Relaxed structures from a DFT study of a Si dangling bond (backed by three Si, a centre of the Pb family) near the interface of SiO2 on Si(001) (model 4)

They can include metastable forms and reference structures, such as a clean host or a free molecule. Learned potentials proposed many of the starting structures, and made any amorphous part.

A periodic cell (H11O218Si330, charge -1), relaxed in HSE06:
559
Lattice="11.5491 11.5491 0 -11.5491 11.5491 0 0.6552 -0.0234 34.7783" pbc="T T T"
O -3.769 7.348 0.295
Si -1.052 11.555 0.26
Si 10.497 11.556 0.261
O -3.768 18.898 0.296
Si -5.382 11.207 0.382
Si 6.166 11.206 0.383
Si -5.322 7.716 0.584
Si 6.227 7.716 0.584
O -1.612 13.043 0.568
O 9.938 13.043 0.569
Si 1.325 3.948 0.821
Si -10.235 11.54 0.818
Si 1.313 11.54 0.818
Si 1.325 15.496 0.82
O -5.326 12.738 0.928
O 6.223 12.738 0.928
Si -1.063 4.196 0.958
Si -1.063 15.745 0.957
O -5.981 6.34 1.122
O 5.568 6.339 1.12
Si -0.904 7.706 1.117
Si 1.485 7.695 1.102
Si 1.485 19.244 1.102
Si -0.904 19.255 1.117
O -1.846 10.736 1.408
O 9.704 10.736 1.408
O -5.637 15.316 1.706
O 5.912 15.315 1.706
Si 1.87 1.948 2.044
Si -1.72 2.262 2.046
Si -5.548 9.549 2.049
Si 6.001 9.549 2.05
Si 1.87 13.498 2.044
Si -1.72 13.811 2.045
Si -9.61 9.692 2.205
Si 1.939 9.692 2.205
Si -5.577 13.742 2.199
Si 5.972 13.741 2.2
Si 1.988 5.718 2.255
Si -5.694 16.84 2.33
Si 5.856 16.839 2.33
Si 1.988 17.266 2.254
Si -1.602 5.901 2.385
Si -1.668 9.45 2.406
Si -1.602 17.45 2.385
Si -1.668 20.999 2.407
Si -7.544 9.597 3.38
Si 4.005 9.596 3.38
Si -7.641 13.431 3.358
Si 3.908 13.43 3.358
Si -3.671 5.719 3.516
Si -3.709 9.514 3.545
Si 7.841 9.513 3.546
Si -3.623 13.496 3.47
Si 7.926 13.494 3.47
Si -3.671 17.269 3.515
Si 0.091 1.923 3.558
Si 3.926 5.63 3.6
Si 0.091 13.473 3.558
Si 3.925 17.178 3.601
Si 0.218 5.748 3.786
Si 0.199 9.634 3.772
Si 0.218 17.297 3.786
Si 0.199 21.183 3.772
Si -7.572 7.667 4.813
Si 3.978 7.667 4.814
Si -7.552 11.52 4.777
Si -3.66 11.524 4.813
Si 3.997 11.519 4.777
Si 7.89 11.524 4.814
Si -3.644 3.812 4.906
Si -3.738 7.618 4.915
Si -7.627 15.254 4.905
Si 3.921 15.253 4.905
Si -3.645 15.362 4.906
Si -3.738 19.167 4.915
Si 0.145 3.776 5.01
Si -11.393 11.597 4.994
Si 0.156 11.597 4.994
Si 0.144 15.325 5.01
Si 0.194 7.687 5.067
Si 0.194 19.236 5.067
Si -5.675 7.655 6.226
Si 5.874 7.655 6.227
Si -5.617 11.542 6.16
Si 5.932 11.54 6.16
Si -5.636 15.336 6.196
Si 5.913 15.335 6.195
Si -1.784 3.806 6.325
Si 2.074 3.757 6.333
Si -1.806 7.656 6.285
Si 2.146 7.679 6.322
Si -9.419 11.537 6.26
Si -1.801 11.529 6.277
Si 2.129 11.536 6.26
Si 9.749 11.528 6.278
Si 2.073 15.304 6.333
Si -1.785 15.357 6.324
Si -1.805 19.206 6.286
Si 2.146 19.228 6.321
Si -1.783 5.741 7.642
Si 2.108 5.722 7.636
Si -9.437 9.617 7.646
Si -5.638 9.608 7.551
Si -1.795 9.588 7.618
Si 2.113 9.617 7.646
Si 5.911 9.607 7.553
Si -5.617 13.435 7.583
Si 5.932 13.434 7.582
Si -5.655 17.266 7.57
Si -1.785 17.291 7.644
Si 2.107 17.27 7.634
Si 5.895 17.265 7.567
Si -1.794 21.137 7.62
Si -9.443 13.412 7.684
Si -1.799 13.432 7.657
Si 2.104 13.41 7.685
Si 9.753 13.43 7.659
Si -3.732 5.736 8.943
Si -3.731 9.584 8.943
Si 7.819 9.581 8.945
Si -3.733 17.288 8.946
Si 0.148 1.871 8.993
Si 0.16 5.734 8.967
Si 4.022 5.719 8.991
Si -7.511 9.612 8.993
Si 0.145 9.581 8.964
Si 4.038 9.61 8.995
Si -3.724 13.444 8.99
Si 0.142 13.421 8.992
Si 4.042 13.447 8.998
Si 7.825 13.439 8.988
Si -7.507 13.453 8.999
Si 0.16 17.283 8.967
Si 4.022 17.265 8.987
Si 0.147 21.13 8.967
Si 0.154 3.817 10.334
Si 0.159 7.647 10.325
Si -3.72 7.653 10.305
Si 4.032 7.652 10.334
Si 7.826 7.653 10.312
Si -3.725 11.495 10.306
Si 0.121 11.499 10.331
Si 7.823 11.493 10.306
Si 11.675 11.499 10.335
Si -3.715 15.389 10.327
Si 0.147 15.366 10.335
Si 7.835 15.386 10.324
Si 0.155 19.194 10.326
Si 4.029 19.199 10.328
Si -7.516 11.538 10.353
Si 4.035 11.535 10.355
Si -7.514 15.37 10.376
Si 4.031 15.366 10.371
Si 2.064 11.496 11.646
Si -1.788 3.847 11.68
Si 2.078 3.819 11.693
Si -5.607 7.639 11.707
Si -1.788 7.649 11.659
Si 2.09 7.628 11.672
Si 5.942 7.641 11.72
Si -9.479 11.501 11.653
Si -5.596 11.533 11.713
Si -1.819 11.515 11.671
Si 5.956 11.517 11.715
Si 9.731 11.51 11.668
Si -5.589 15.401 11.739
Si -1.791 15.404 11.685
Si 2.075 15.358 11.688
Si 5.958 15.386 11.731
Si -1.788 19.197 11.662
Si 2.091 19.172 11.672
Si 2.047 1.872 13.004
Si -5.634 9.582 13.02
Si -1.785 9.576 12.998
Si 2.1 9.567 12.982
Si 5.917 9.581 13.041
Si 9.753 9.575 12.998
Si 2.043 13.411 13
Si -1.855 13.466 13.006
Si 9.695 13.461 13.003
Si 2.089 21.112 12.983
Si 2.104 5.726 13.086
Si 5.969 5.747 13.15
Si -1.777 5.757 13.078
Si -5.535 13.468 13.065
Si 6.013 13.456 13.061
Si -1.796 17.311 13.091
Si 2.089 17.264 13.08
Si 5.969 17.289 13.129
Si 0.063 1.892 14.306
Si -3.708 9.619 14.343
Si 0.172 9.592 14.302
Si 4.026 13.337 14.258
Si -7.521 13.369 14.267
Si 0.062 13.44 14.307
Si 0.16 21.142 14.301
Si 0.154 5.776 14.431
Si -7.564 9.501 14.361
Si 3.982 9.475 14.378
Si 7.848 9.582 14.364
Si 0.144 17.322 14.432
Si 4.021 5.729 14.481
Si -3.654 5.774 14.529
Si 7.891 13.537 14.54
Si -3.657 13.562 14.543
Si 4.02 17.231 14.457
Si -3.662 17.369 14.563
Si 4.053 11.433 15.632
Si -7.502 11.453 15.628
Si 0.145 11.516 15.638
Si 11.685 11.517 15.638
Si 0.06 3.785 15.697
Si -3.628 11.516 15.713
Si 7.917 11.493 15.706
Si -7.563 15.226 15.664
Si 3.979 15.188 15.654
Si 0.055 15.333 15.702
Si -3.716 7.778 15.783
Si 0.172 7.752 15.756
Si 3.971 19.172 15.8
Si 0.123 19.301 15.751
Si 4.081 7.638 15.868
Si 7.723 7.789 15.871
Si -3.55 3.926 16.047
Si -3.554 15.505 16.057
Si 2.021 3.367 16.827
Si -9.449 11.837 16.849
Si 2.016 14.904 16.825
Si 2.11 11.828 16.855
Si -1.767 8.145 17.044
Si -1.711 11.259 17.048
Si 9.828 11.253 17.049
Si 5.981 11.547 16.985
Si -5.576 11.591 16.976
Si -1.824 19.692 17.044
Si -5.639 7.599 17.134
Si 2.078 7.704 17.131
Si 2.022 19.259 17.142
O -4.744 15.505 17.207
O 6.781 15.521 17.176
Si 5.907 7.313 17.289
O 2.041 1.829 17.394
Si -1.591 3.957 17.387
O 2.04 13.372 17.4
Si 5.438 14.622 17.391
Si -6.118 14.663 17.408
Si -1.593 15.513 17.392
O -5.647 13.117 17.5
O 5.938 13.093 17.491
O -1.719 9.701 17.579
O 9.837 9.7 17.582
H -5.59 6.256 17.765
O 1.969 4.332 18.122
O 1.992 15.883 18.113
O -9.401 10.891 18.158
O 2.142 10.881 18.16
O -5.479 10.629 18.3
O 6.08 10.599 18.306
O -1.646 12.266 18.338
O 9.904 12.264 18.339
O -1.811 7.195 18.37
O -1.78 18.755 18.382
Si 1.859 5.883 18.555
Si 1.851 17.424 18.559
Si 5.599 9.096 18.768
Si -5.965 9.172 18.831
Si 2.456 9.409 18.756
O -6.915 14.846 18.812
O 4.648 14.83 18.797
Si 2.433 20.97 18.758
Si -1.196 5.793 18.922
Si -1.197 17.344 18.932
Si -1.709 2.215 18.97
Si -1.709 13.768 18.97
O 4.012 9.245 19.123
O -7.551 9.253 19.132
O 0.383 6.006 19.23
O 0.389 17.531 19.252
O 3.108 17.655 19.538
O 3.093 6.092 19.56
O -3.112 13.912 19.777
O 8.435 13.919 19.772
O -0.524 2.465 20.068
O -0.52 14.012 20.064
O -5.239 8.807 20.244
O 6.303 8.797 20.231
O 1.655 9.452 20.173
O 1.646 21.008 20.177
H -1.402 9.624 20.308
Si 4.582 14.342 20.34
H -1.402 21.175 20.308
O -1.897 5.545 20.366
Si -6.973 14.349 20.351
O -1.899 17.096 20.374
O 5.414 6.349 20.73
O -5.519 13.8 20.747
O 6.032 13.8 20.75
O 5.416 17.917 20.693
O -10.635 11.999 20.779
O 0.913 11.992 20.774
O -7.935 13.125 20.816
O 3.613 13.129 20.812
Si 3.952 17.261 20.837
Si 3.948 5.707 20.852
O 4.11 4.125 21.147
Si -3.991 13.971 21.122
Si 7.561 13.969 21.121
O 4.123 15.681 21.122
Si -5.23 7.568 21.29
Si 6.313 7.575 21.281
Si 1.396 10.546 21.338
Si -10.161 10.553 21.348
Si 0.15 13.291 21.346
Si 0.151 1.75 21.35
O -3.727 7.062 21.49
O -3.733 18.613 21.505
Si -2.255 6.438 21.671
Si -1.192 9.255 21.709
Si -2.264 17.99 21.677
Si -1.199 20.805 21.71
O -1.198 7.637 21.878
O -3.841 15.374 21.92
O 7.708 15.375 21.917
O -1.202 19.188 21.885
O 3.106 17.882 22.048
O 3.093 6.332 22.058
O 1.003 2.824 22.23
O 0.226 9.868 22.243
O -8.81 10.937 22.161
O 2.742 10.938 22.158
Si 3.63 12.308 22.248
O -3.535 12.827 22.178
O 8.021 12.829 22.176
O 1.004 14.363 22.228
O 0.22 21.42 22.248
Si -7.924 12.311 22.254
O -0.945 12.681 22.353
O 10.61 12.685 22.36
O -2.436 9.864 22.563
O 9.11 9.872 22.564
H -6.566 11.923 22.632
H 4.989 11.923 22.621
O -5.855 7.969 22.727
O 5.693 7.982 22.726
O -2.222 5.493 22.998
O -2.22 17.041 23.003
Si -2.273 12.943 23.197
Si 9.279 12.944 23.2
Si -3.105 4.175 23.312
Si -3.105 15.724 23.314
O -8.514 13.313 23.401
O 3.042 13.311 23.396
Si 1.918 2.92 23.584
Si 2.849 5.976 23.593
Si 1.922 14.462 23.578
Si 2.851 17.52 23.583
O -2.231 2.902 23.8
O 2.56 4.395 23.781
O -2.231 14.449 23.799
O 2.565 15.94 23.763
O 1.558 6.852 24.043
O 1.561 18.395 24.033
Si -2.786 10.262 24.081
Si 8.76 10.266 24.082
Si -6.153 7.54 24.25
Si 5.396 7.545 24.244
O -2.382 11.816 24.341
O 9.167 11.819 24.344
O 4.199 6.458 24.374
O -4.365 10.143 24.36
O 7.183 10.15 24.363
O 4.2 18.001 24.369
O -4.183 16 24.489
O 7.365 16.003 24.485
O 1.057 2.635 24.939
O -4.803 6.931 24.926
O 6.745 6.932 24.922
O 1.065 14.185 24.937
O -1.971 9.253 25.026
O 9.577 9.255 25.026
O -6.498 8.864 25.119
O 5.052 8.865 25.123
Si 0.926 7.064 25.5
Si 0.928 18.611 25.491
Si -4.3 5.574 25.63
Si -5.418 9.992 25.568
Si 6.13 9.994 25.57
Si -4.301 17.126 25.627
O -0.375 6.115 25.724
O -0.37 17.661 25.721
O 0.436 8.582 25.831
O 0.438 20.129 25.816
O -6.22 11.357 25.861
O 5.327 11.36 25.864
O -6.328 13.952 25.907
O 5.22 13.954 25.911
H -6.074 14.828 26.209
H 5.473 14.83 26.216
Si -1.054 9.045 26.326
Si -1.049 20.595 26.319
O -2.893 5.699 26.392
O -2.893 17.254 26.388
Si 0.934 2.302 26.509
O 2.11 6.564 26.481
Si 0.937 13.848 26.506
O 2.115 18.115 26.471
O -0.286 1.283 26.775
Si -6.042 12.657 26.808
Si 5.506 12.658 26.811
O -0.28 12.823 26.766
O -5.398 16.68 26.751
O 6.149 16.678 26.751
Si -1.483 6.255 26.903
O -4.567 9.533 26.886
O 6.983 9.538 26.889
Si -1.481 17.805 26.899
O -9.274 13.121 27.019
O 2.279 13.122 27.019
O -1.632 7.834 27.241
O -1.12 10.389 27.177
O 10.443 10.389 27.17
O -1.622 19.383 27.238
O 0.712 3.615 27.427
O -4.542 12.617 27.4
O 7.007 12.621 27.402
O 0.707 15.158 27.424
O -8.851 10.681 27.937
O 2.698 10.682 27.938
Si -0.886 11.812 27.864
Si 10.664 11.809 27.866
Si 2.605 6.581 28.004
Si 2.605 18.129 27.997
Si 5.73 5.913 28.117
O 4.137 6.1 28.123
O -7.024 12.567 28.112
O 4.525 12.569 28.116
Si 5.729 17.46 28.117
O 4.136 17.648 28.121
O -0.964 5.455 28.209
O -4.996 7.296 28.241
O 6.554 7.298 28.241
Si -8.606 12.268 28.2
Si 2.943 12.269 28.202
O -0.966 17.002 28.205
Si -5.111 8.911 28.275
Si 6.439 8.913 28.276
O -6.68 9.245 28.253
O 4.87 9.246 28.256
O 2.475 8.101 28.509
O -2.203 12.506 28.459
O 9.342 12.491 28.464
O 2.474 19.649 28.503
Si 0.372 4.633 28.631
Si 0.369 16.18 28.627
Si -8.198 9.426 28.706
Si 3.352 9.427 28.708
Si -3.724 12.893 28.751
Si 7.824 12.89 28.754
O 1.639 5.62 28.862
O 1.637 17.168 28.852
O 0.082 11.494 29.11
O 11.632 11.492 29.111
O 7.643 14.449 29.146
O -3.912 14.452 29.141
O -5.372 16.614 29.398
O 6.178 16.609 29.396
O -4.325 9.517 29.549
O 7.224 9.517 29.551
O -9.232 12.641 29.665
O 2.315 12.642 29.665
O 0.109 3.908 30.038
O -4.266 12.062 30.017
O 7.276 12.062 30.019
O 0.11 15.459 30.037
Si -4.814 15.312 30.155
Si 6.738 15.311 30.156
Si 0.958 0.474 30.347
O -8.137 9.723 30.272
O 3.413 9.727 30.274
Si 0.957 12.023 30.346
Si -4.238 10.623 30.74
Si 7.309 10.622 30.742
O -6.106 14.523 30.741
O 5.446 14.521 30.741
H -4.463 6.867 30.797
H 7.078 6.872 30.791
O 0.088 1.565 31.148
O 0.086 13.115 31.147
O -10.231 10.808 31.361
O 1.316 10.809 31.36
O -3.898 15.799 31.397
O 7.65 15.802 31.398
Si 0.129 3.148 31.458
O -4.674 7.48 31.502
O 6.876 7.48 31.502
Si 0.13 14.698 31.456
Si -9.015 9.772 31.606
Si 2.533 9.774 31.607
O -2.884 10.56 31.638
O 8.664 10.562 31.639
O -5.522 10.536 31.713
O 6.026 10.532 31.716
O 2.012 8.299 32.042
O 2.012 19.848 32.042
O 1.463 3.342 32.324
O 4.358 7.124 32.285
Si -6.535 14.171 32.268
Si 5.015 14.17 32.268
O 1.463 14.89 32.322
O 4.358 18.673 32.285
O -1.085 3.661 32.38
O -7.016 12.649 32.352
O 4.535 12.648 32.353
O -1.084 15.213 32.379
Si -5.638 7.018 32.706
Si 5.912 7.018 32.705
O -7.965 10.264 32.725
O 3.581 10.265 32.727
Si -6.609 11.132 32.742
Si 4.939 11.131 32.744
O 3.915 3.652 32.823
O 2.215 5.736 32.843
O 3.915 15.201 32.822
O 2.215 17.284 32.843
Si 2.868 7.209 32.897
Si 2.868 18.758 32.898
Si -4.356 15.768 32.963
Si 7.193 15.769 32.964
Si -2.336 10.313 33.147
Si 9.212 10.314 33.147
O -1.998 8.734 33.203
O -5.222 14.42 33.189
O 6.328 14.421 33.19
O -5.293 17.061 33.183
O 6.255 17.062 33.185
O -1.998 20.284 33.203
Si 2.459 4.18 33.266
O -1.472 6.127 33.312
Si 2.459 15.729 33.265
O -1.472 17.677 33.312
O -0.955 11.085 33.564
O 10.594 11.086 33.564
Si -1.523 4.526 33.685
Si -1.522 16.076 33.684
O -3.092 4.182 33.941
O -5.387 8.033 33.944
O 6.163 8.033 33.943
O -3.091 15.731 33.94
Si -1.756 7.477 34.183
O -3.463 10.803 34.208
O 8.085 10.803 34.209
Si -1.756 19.027 34.184
O -6.065 11.096 34.251
O 5.483 11.095 34.254
H -8.808 11.56 34.346
H 2.74 11.562 34.346
O 2.9 7.694 34.428
O 2.901 19.242 34.429
